Relaxed surfaces of KNaSr3Ir8Si8 (P4/nmm)

Miller indices refer to the conventional cell with roughly a = 4.1 Å, c = 45.9 Å. A slab's termination, or an adsorbate's site, needn't be the most stable one. Unless it was free, the lattice is the bulk crystal's, which may come from another functional.

A (104) slab (80 Ir, 10 K, 10 Na, 80 Si and 30 Sr atoms), relaxed in r2SCAN+rVV10 with the first 54 atoms held:
210
Lattice="4.1148 0 0 0 49.1921 0 0 0 36.0665" pbc="T T F"
Si 3.086 8.844 15.732
Ir 1.029 33.761 15.846
Si 1.029 3.275 15.938
Ir 3.086 15.575 15.938
Ir 3.086 28.174 16.045
Si 1.029 40.476 16.047
Ir 1.029 10.004 16.144
Si 3.086 46.894 16.142
Ir 3.086 4.417 16.343
Ir 1.029 22.603 16.251
Si 3.086 34.903 16.251
Si 1.029 29.333 16.457
Ir 1.029 48.037 16.548
Na 1.029 17.797 16.727
Si 3.086 23.738 16.654
Sr 3.086 12.441 17.009
Sr 1.029 6.866 17.213
Si 3.086 37.524 17.182
Sr 3.086 1.287 17.415
Si 1.029 31.912 17.372
K 1.029 44.671 17.536
Si 3.086 26.343 17.579
Ir 1.029 38.644 17.58
Si 1.029 20.769 17.782
Ir 3.086 33.072 17.784
Ir 1.029 14.886 17.877
Ir 1.029 27.485 17.984
Ir 3.086 9.316 18.082
Ir 3.086 21.915 18.189
Ir 1.029 3.729 18.282
Si 3.086 16.032 18.284
Si 1.029 10.458 18.488
K 3.086 41.322 18.53
Ir 3.086 47.349 18.487
Si 3.086 4.889 18.694
Sr 1.029 35.514 18.651
Sr 3.086 29.935 18.854
Si 1.029 48.469 18.885
Sr 1.029 24.36 19.058
Na 3.086 19.004 19.339
Si 1.029 13.063 19.413
Ir 3.086 37.956 19.518
Si 3.086 7.468 19.61
Ir 1.029 32.384 19.723
Si 1.029 1.898 19.815
Ir 3.086 14.198 19.816
Ir 3.086 26.797 19.923
Si 1.029 39.099 19.924
Ir 1.029 8.627 20.021
Si 3.086 45.517 20.02
Ir 1.029 21.226 20.128
Si 3.086 33.526 20.129
Ir 3.086 3.04 20.221
Si 1.029 27.957 20.335
Si 1.029 18.083 7.6
Si 3.086 12.392 7.794
Si 1.029 6.834 7.99
Si 3.086 1.306 8.184
Ir 3.086 18.288 8.375
Ir 1.029 12.749 8.529
Ir 3.086 7.188 8.727
Na 1.029 20.815 8.705
Ir 1.029 1.647 8.931
Sr 3.086 15.321 8.905
Sr 1.029 9.771 9.102
Si 3.086 40.832 9.18
Sr 3.086 4.227 9.298
Si 1.029 35.314 9.441
K 1.029 47.795 9.465
Si 3.086 29.769 9.638
Si 1.029 23.854 9.948
Ir 1.029 41.118 9.931
Ir 1.029 17.728 10.199
Ir 3.086 35.695 10.168
K 3.086 43.828 10.216
Ir 3.086 12.2 10.383
Ir 1.029 30.109 10.376
Ir 1.029 6.627 10.571
Si 3.086 18.8 10.641
Ir 3.086 24.608 10.573
Sr 1.029 38.227 10.557
Ir 3.086 1.14 10.772
Si 1.029 13.299 10.794
Sr 1.029 27.087 10.838
Sr 3.086 32.726 10.761
Si 3.086 7.732 10.998
Si 1.029 2.219 11.188
Na 3.086 21.841 11.54
Si 1.029 15.822 11.632
Si 3.086 10.28 11.819
Ir 3.086 40.671 11.784
Si 1.029 4.715 12.023
Ir 1.029 35.189 12.026
Ir 3.086 16.926 12.084
Ir 3.086 29.613 12.213
Si 1.029 41.758 12.183
Si 3.086 48.454 12.214
Ir 1.029 11.413 12.271
Ir 1.029 24.054 12.432
Si 3.086 36.289 12.433
Ir 3.086 5.837 12.464
Si 1.029 30.719 12.637
Ir 1.029 0.345 12.684
Si 3.086 25.187 12.812
Na 1.029 19.204 12.893
Sr 3.086 13.835 13.146
Sr 1.029 8.284 13.337
Si 3.086 38.839 13.286
Sr 3.086 2.728 13.544
Si 1.029 33.291 13.472
K 1.029 46.123 13.503
Si 3.086 27.719 13.665
Ir 1.029 39.952 13.708
Si 1.029 22.193 13.897
Ir 3.086 34.431 13.92
Ir 1.029 16.264 14.005
Ir 1.029 28.845 14.11
Ir 3.086 10.695 14.206
Ir 3.086 23.327 14.332
Ir 1.029 5.121 14.407
Si 3.086 17.41 14.409
Si 1.029 11.828 14.607
K 3.086 42.705 14.602
Ir 3.086 48.754 14.605
Si 3.086 6.265 14.808
Sr 1.029 36.877 14.783
Si 1.029 0.677 15.026
Sr 3.086 31.319 14.975
Sr 1.029 25.758 15.18
Na 3.086 20.405 15.442
Si 1.029 14.447 15.537
Ir 3.086 39.322 15.64
Ir 1.029 46.671 20.426
Si 3.086 22.354 20.53
Na 1.029 16.396 20.625
Sr 3.086 11.043 20.887
Si 3.086 36.124 21.041
Sr 1.029 5.483 21.091
Si 1.029 30.536 21.258
Sr 3.086 49.116 21.284
Si 3.086 24.973 21.459
Ir 1.029 37.239 21.461
K 1.029 43.288 21.465
Ir 1.029 13.474 21.735
Si 1.029 19.391 21.657
Ir 3.086 31.68 21.659
Ir 1.029 26.106 21.861
Ir 3.086 7.956 21.957
Ir 1.029 2.37 22.146
Ir 3.086 20.537 22.061
Si 3.086 14.608 22.169
Si 1.029 9.082 22.401
Ir 3.086 46.041 22.359
Sr 1.029 34.073 22.522
Si 3.086 3.51 22.595
K 3.086 39.87 22.563
Sr 3.086 28.517 22.729
Si 1.029 47.154 22.78
Sr 1.029 22.966 22.921
Na 3.086 17.597 23.173
Si 1.029 11.614 23.255
Si 3.086 6.082 23.43
Ir 3.086 36.456 23.382
Si 1.029 0.512 23.634
Ir 3.086 12.747 23.634
Ir 1.029 30.964 23.603
Ir 3.086 25.388 23.795
Ir 1.029 7.188 23.853
Si 1.029 37.539 23.853
Si 3.086 44.235 23.883
Ir 3.086 1.612 24.04
Ir 1.029 19.875 23.982
Si 3.086 32.086 24.044
Si 1.029 26.521 24.247
Ir 1.029 45.322 24.282
Si 3.086 20.979 24.435
Na 1.029 14.96 24.526
Si 3.086 34.582 24.879
Si 1.029 29.069 25.069
Sr 3.086 9.714 25.229
Sr 1.029 4.075 25.306
Si 3.086 23.502 25.272
Ir 1.029 35.661 25.295
Si 1.029 18.001 25.425
Ir 1.029 12.193 25.493
Ir 3.086 30.174 25.496
Sr 3.086 47.766 25.509
Ir 3.086 6.692 25.691
Ir 1.029 24.601 25.683
Ir 1.029 1.106 25.898
Ir 3.086 19.073 25.868
K 1.029 42.165 25.85
Si 3.086 12.947 26.119
Ir 3.086 44.875 26.136
Si 1.029 7.032 26.429
Si 3.086 1.487 26.626
K 3.086 38.198 26.602
Sr 1.029 32.574 26.769
Si 1.029 45.161 26.887
Sr 3.086 27.03 26.965
Ir 3.086 35.154 27.136
Sr 1.029 21.48 27.161
Ir 1.029 29.613 27.339
Na 3.086 15.986 27.362
Ir 3.086 24.052 27.538
Ir 1.029 18.513 27.691
Si 1.029 35.495 27.882
Si 3.086 29.967 28.077
Si 1.029 24.41 28.272
Si 3.086 18.718 28.466

A (102) slab (48 Ir, 6 K, 6 Na, 48 Si and 18 Sr atoms), relaxed in r2SCAN+rVV10 with the first 66 atoms held:
126
Lattice="4.1148 0 0 0 47.0816 0 0 0 30.9174" pbc="T T F"
Sr 3.086 5.48 12.496
Si 1.029 17.424 12.527
Si 3.086 29.502 12.582
Ir 3.086 41.276 12.582
Ir 3.086 18.61 12.738
Ir 1.029 30.695 12.794
Si 1.029 42.47 12.794
Ir 1.029 8.032 12.949
Na 1.029 20.932 13.15
Si 3.086 9.244 13.165
Sr 3.086 33.255 13.248
Si 3.086 11.938 13.643
K 1.029 46.853 13.573
Si 1.029 24.037 13.701
Ir 1.029 35.813 13.702
Ir 1.029 13.15 13.858
Ir 3.086 25.235 13.914
Si 3.086 37.007 13.914
Ir 3.086 2.569 14.069
Si 1.029 3.74 14.277
Sr 3.086 15.696 14.31
Sr 1.029 27.789 14.367
Si 3.086 39.745 14.4
Ir 1.029 40.916 14.608
Si 1.029 6.479 14.763
Ir 1.029 18.251 14.764
Ir 3.086 30.336 14.819
Ir 3.086 7.672 14.975
Si 3.086 19.448 14.976
Si 1.029 31.547 15.035
K 3.086 43.714 15.105
Sr 1.029 10.231 15.429
Na 3.086 22.553 15.527
Si 1.029 34.241 15.513
Ir 3.086 35.454 15.728
Si 3.086 1.015 15.883
Ir 3.086 12.79 15.884
Ir 1.029 24.875 15.94
Ir 1.029 2.21 16.095
Si 1.029 13.983 16.096
Si 3.086 26.061 16.15
Sr 1.029 38.005 16.181
Sr 3.086 4.761 16.548
Si 1.029 16.705 16.579
Si 3.086 28.783 16.633
Ir 3.086 40.556 16.634
Ir 3.086 17.891 16.789
Ir 1.029 29.976 16.845
Si 1.029 41.751 16.846
Ir 1.029 7.312 17.001
Si 3.086 8.525 17.216
Na 1.029 20.213 17.201
Sr 3.086 32.535 17.299
K 1.029 46.134 17.624
Si 3.086 11.219 17.694
Si 1.029 23.318 17.753
Ir 1.029 35.094 17.754
Ir 1.029 12.43 17.909
Ir 3.086 24.516 17.965
Si 3.086 36.288 17.966
Ir 3.086 1.85 18.121
Si 1.029 3.021 18.329
Sr 3.086 14.977 18.361
Sr 1.029 27.07 18.419
Si 3.086 39.026 18.452
Ir 1.029 40.197 18.66
Si 3.086 3.528 7.412
Sr 3.086 6.607 8.029
Ir 1.029 3.963 8.092
Si 3.086 9.895 8.938
K 1.029 0.974 9.033
Ir 1.029 8.851 9.091
Si 3.086 12.888 9.471
Sr 3.086 16.454 9.938
Ir 3.086 3.551 10.003
Ir 1.029 13.825 9.963
Si 3.086 40.972 10.012
Si 1.029 4.673 10.286
Si 3.086 19.671 10.404
K 3.086 44.14 10.551
Si 1.029 7.18 10.728
Ir 1.029 41.4 10.702
Ir 1.029 19 10.845
Ir 3.086 8.361 10.957
Na 3.086 23.817 11.044
Sr 1.029 11.01 11.234
Si 1.029 35.496 11.166
Si 3.086 1.889 11.721
Ir 3.086 36.018 11.805
Sr 1.029 38.616 11.789
Ir 3.086 13.582 11.886
Ir 1.029 3.017 12.031
Si 3.086 26.871 12.026
Si 1.029 14.777 12.088
Ir 1.029 25.764 12.099
Ir 1.029 17.493 18.802
Si 1.029 5.731 18.91
Ir 3.086 6.853 18.853
Ir 3.086 29.626 18.858
Si 3.086 18.63 19.07
Si 1.029 30.812 19.123
Si 1.029 33.481 19.513
K 3.086 42.824 19.53
Sr 1.029 9.466 19.712
Na 3.086 21.828 19.734
Ir 3.086 34.649 19.741
Ir 3.086 12.18 19.812
Ir 1.029 24.24 19.969
Si 3.086 25.415 20.163
Si 1.029 13.207 20.274
Si 3.086 27.994 20.6
Sr 1.029 37.274 20.582
Ir 3.086 39.904 20.577
Si 1.029 15.837 20.74
Ir 3.086 16.926 20.653
Ir 1.029 29.154 20.855
Si 1.029 40.374 21.246
Na 1.029 18.838 21.73
Sr 3.086 31.752 21.729
Ir 1.029 34.409 21.65
Ir 3.086 23.82 21.853
Si 1.029 23.063 22.216
Si 3.086 34.876 22.315
Sr 1.029 26.208 22.837
Ir 3.086 28.849 22.765
Si 1.029 29.328 23.426

A (102) slab (80 Ir, 10 K, 10 Na, 80 Si and 30 Sr atoms), relaxed in r2SCAN+rVV10 with the first 66 atoms held:
210
Lattice="4.1148 0 0 0 47.0816 0 0 0 39.0204" pbc="T T F"
Sr 3.086 4.761 16.548
Si 1.029 16.705 16.579
Si 3.086 28.783 16.633
Ir 3.086 40.556 16.634
Ir 3.086 17.891 16.789
Ir 1.029 29.976 16.845
Si 1.029 41.751 16.846
Ir 1.029 7.312 17.001
Si 3.086 8.525 17.216
Na 1.029 20.213 17.201
Sr 3.086 32.535 17.299
K 1.029 46.134 17.624
Si 3.086 11.219 17.694
Si 1.029 23.318 17.753
Ir 1.029 35.094 17.754
Ir 1.029 12.43 17.909
Ir 3.086 24.516 17.965
Si 3.086 36.288 17.966
Ir 3.086 1.85 18.121
Si 1.029 3.021 18.329
Sr 3.086 14.977 18.361
Sr 1.029 27.07 18.419
Si 3.086 39.026 18.452
Ir 1.029 40.197 18.66
Si 1.029 5.759 18.815
Ir 1.029 17.531 18.815
Ir 3.086 29.617 18.871
Ir 3.086 6.953 19.027
Si 3.086 18.729 19.028
Si 1.029 30.828 19.086
K 3.086 42.995 19.156
Sr 1.029 9.512 19.481
Na 3.086 21.834 19.579
Si 1.029 33.522 19.564
Ir 3.086 34.734 19.779
Si 3.086 0.296 19.934
Ir 3.086 12.071 19.935
Ir 1.029 24.156 19.991
Ir 1.029 1.49 20.146
Si 1.029 13.264 20.147
Si 3.086 25.342 20.202
Sr 1.029 37.286 20.232
Sr 3.086 4.042 20.599
Si 1.029 15.986 20.63
Si 3.086 28.064 20.685
Ir 3.086 39.837 20.685
Ir 3.086 17.172 20.841
Ir 1.029 29.257 20.897
Si 1.029 41.032 20.897
Ir 1.029 6.593 21.052
Si 3.086 7.805 21.268
Na 1.029 19.493 21.253
Sr 3.086 31.816 21.351
Si 3.086 10.5 21.746
K 1.029 45.415 21.675
Si 1.029 22.599 21.804
Ir 1.029 34.375 21.805
Ir 1.029 11.711 21.961
Ir 3.086 23.796 22.017
Si 3.086 35.568 22.017
Ir 3.086 1.131 22.172
Si 1.029 2.302 22.38
Sr 3.086 14.257 22.413
Sr 1.029 26.351 22.47
Si 3.086 38.307 22.503
Ir 1.029 39.478 22.711
Si 3.086 3.68 7.386
Sr 3.086 6.754 8.016
Ir 1.029 4.127 8.069
Si 3.086 10.022 8.95
K 1.029 1.105 8.966
Ir 1.029 8.968 9.11
Si 3.086 12.863 9.46
Sr 3.086 16.353 9.835
Ir 3.086 3.703 9.971
Ir 1.029 13.801 9.974
Si 3.086 40.936 10.007
Si 1.029 4.817 10.272
Si 3.086 19.507 10.362
K 3.086 44.078 10.478
Si 1.029 7.293 10.746
Ir 1.029 41.341 10.697
Ir 1.029 18.806 10.793
Ir 3.086 8.455 10.972
Na 3.086 23.986 10.985
Si 1.029 35.521 11.186
Sr 1.029 11.053 11.275
Si 3.086 2.03 11.657
Ir 3.086 36.009 11.839
Sr 1.029 38.592 11.807
Ir 3.086 13.593 11.894
Ir 1.029 3.142 11.997
Si 3.086 26.95 11.996
Si 1.029 14.768 12.1
Ir 1.029 25.856 12.074
Si 3.086 29.578 12.446
Sr 3.086 5.596 12.514
Si 1.029 17.291 12.544
Ir 3.086 41.225 12.599
Ir 3.086 18.453 12.697
Sr 3.086 33.109 12.85
Si 1.029 42.362 12.803
Na 1.029 20.864 12.873
Ir 1.029 30.555 12.938
Ir 1.029 8.118 12.994
Si 3.086 9.312 13.18
K 1.029 46.979 13.317
Si 3.086 11.977 13.644
Si 1.029 24.146 13.648
Ir 1.029 35.847 13.747
Ir 1.029 13.162 13.886
Ir 3.086 25.294 13.928
Ir 3.086 2.648 14.014
Si 3.086 37.001 13.964
Si 1.029 3.803 14.27
Sr 3.086 15.7 14.336
Sr 1.029 27.851 14.319
Si 3.086 39.679 14.391
Ir 1.029 40.847 14.62
Si 1.029 6.516 14.768
Ir 1.029 18.211 14.759
Si 3.086 19.385 14.881
Ir 3.086 30.379 14.861
Ir 3.086 7.711 14.984
Si 1.029 31.565 15.04
K 3.086 43.713 15.03
Sr 1.029 10.256 15.449
Na 3.086 22.562 15.432
Si 1.029 34.231 15.486
Ir 3.086 35.429 15.745
Si 3.086 1.064 15.832
Ir 3.086 12.799 15.898
Ir 1.029 24.883 15.943
Ir 1.029 2.236 16.066
Si 1.029 13.991 16.111
Si 3.086 26.07 16.157
Sr 1.029 37.988 16.183
Si 1.029 5.064 22.877
Ir 1.029 16.79 22.877
Ir 3.086 28.891 22.917
Ir 3.086 6.252 23.066
Si 3.086 17.977 23.097
Si 1.029 30.097 23.136
K 3.086 42.278 23.446
Sr 1.029 8.801 23.496
Si 1.029 32.81 23.625
Na 3.086 21.094 23.66
Ir 3.086 34.003 23.832
Ir 3.086 11.341 23.972
Ir 1.029 23.43 24.029
Si 3.086 46.801 24.12
Ir 1.029 0.875 24.234
Si 1.029 12.519 24.207
Si 3.086 24.612 24.24
Sr 1.029 36.51 24.285
Sr 3.086 3.42 24.726
Si 1.029 15.216 24.683
Si 3.086 27.351 24.735
Ir 3.086 39.004 24.749
Ir 3.086 16.401 24.899
Ir 1.029 28.534 24.944
Si 1.029 40.142 25.031
Ir 1.029 5.985 25.079
Si 3.086 7.17 25.29
Na 1.029 18.713 25.403
Sr 3.086 31.064 25.4
Si 3.086 9.714 25.746
Si 1.029 21.894 25.894
Ir 1.029 33.615 25.868
Ir 1.029 10.896 25.958
Ir 3.086 23.08 26.037
Si 3.086 34.794 26.119
Ir 3.086 0.838 26.17
Sr 3.086 13.412 26.537
Sr 1.029 25.617 26.49
Si 3.086 37.394 26.532
Si 1.029 1.822 26.62
Ir 1.029 38.527 26.762
Ir 1.029 15.976 26.915
K 1.029 45.566 26.924
Ir 3.086 5.555 26.965
Ir 3.086 28.17 26.96
Si 1.029 4.456 27.084
Si 3.086 17.124 27.197
Si 1.029 29.351 27.229
Si 1.029 31.984 27.623
K 3.086 41.276 27.613
Sr 1.029 8.018 27.883
Ir 3.086 10.647 27.879
Na 3.086 20.379 27.867
Ir 3.086 33.144 27.866
Ir 1.029 22.808 28.076
Si 3.086 23.977 28.253
Si 1.029 11.63 28.378
Si 3.086 26.524 28.69
Sr 1.029 35.722 28.728
Ir 3.086 38.34 28.66
Ir 3.086 15.407 28.767
Si 1.029 14.319 28.855
Ir 1.029 27.681 28.95
Si 1.029 38.797 29.339
Na 1.029 17.343 29.81
Sr 3.086 30.253 29.847
Ir 1.029 32.882 29.775
Ir 3.086 22.392 29.957
Si 1.029 21.616 30.315
Si 3.086 33.346 30.444
Ir 3.086 27.365 30.863
Sr 1.029 24.745 30.964
Si 1.029 27.855 31.519
